Relaxed crystal structures

Sc4Co3Al16 (P4/mmm), relaxed in r2SCAN:
{"group": "P4/mmm", "cell": {"a": 5.863, "c": 10.815}, "sites": [["Sc", "4i", 0, 0.5, 0.1918], ["Co", "1a", 0, 0, 0], ["Co", "2e", 0, 0.5, 0.5], ["Al", "2g", 0, 0, 0.2117], ["Al", "2h", 0.5, 0.5, 0.1934], ["Al", "4j", 0.2744, 0.2744, 0], ["Al", "8r", 0.2501, 0.2501, 0.3812]]}

Sc4Co3Al16 (P4/mmm), relaxed in r2SCAN:
{"group": "P4/mmm", "cell": {"a": 5.77, "c": 10.878}, "sites": [["Sc", "4i", 0, 0.5, 0.1877], ["Co", "1b", 0, 0, 0.5], ["Co", "2e", 0, 0.5, 0.5], ["Al", "2g", 0, 0, 0.1977], ["Al", "2h", 0.5, 0.5, 0.1867], ["Al", "4j", 0.2477, 0.2477, 0], ["Al", "8r", 0.2541, 0.2541, 0.3773]]}

CeCoAl4Si2 (P4/mmm), relaxed in r2SCAN:
{"group": "P4/mmm", "cell": {"a": 4.113, "c": 8.037}, "sites": [["Ce", "1a", 0, 0, 0], ["Co", "1b", 0, 0, 0.5], ["Al", "4i", 0, 0.5, 0.3404], ["Si", "2h", 0.5, 0.5, 0.1435]]}

ErCoAl3 (Pnma), relaxed in r2SCAN:
{"group": "Pnma", "cell": {"a": 8.096, "b": 3.984, "c": 10.536}, "sites": [["Er", "4c", 0.1918, 0.25, 0.0087], ["Co", "4c", 0.1215, 0.25, 0.3583], ["Al", "4c", 0.0481, 0.25, 0.5819], ["Al", "4c", 0.3481, 0.25, 0.7249], ["Al", "4c", 0.3945, 0.25, 0.2786]]}

CoGa2Al6 (P-1), relaxed in r2SCAN:
{"group": "P-1", "cell": {"a": 5.452, "b": 6.159, "c": 8.645, "alpha": 88.72, "beta": 90.33, "gamma": 88.51}, "sites": [["Co", "2i", 0.2478, 0.2472, 0.0427], ["Al", "2i", 0.6063, 0.4373, 0.1245], ["Al", "2i", 0.0603, 0.5801, 0.1335], ["Al", "2i", 0.9258, 0.0249, 0.1406], ["Al", "2i", 0.4432, 0.8983, 0.1311], ["Al", "2i", 0.2912, 0.2478, 0.3207], ["Al", "2i", 0.7379, 0.5274, 0.408], ["Ga", "2i", 0.1859, 0.7655, 0.3837], ["Ga", "2i", 0.7099, -0.0375, 0.4055]]}
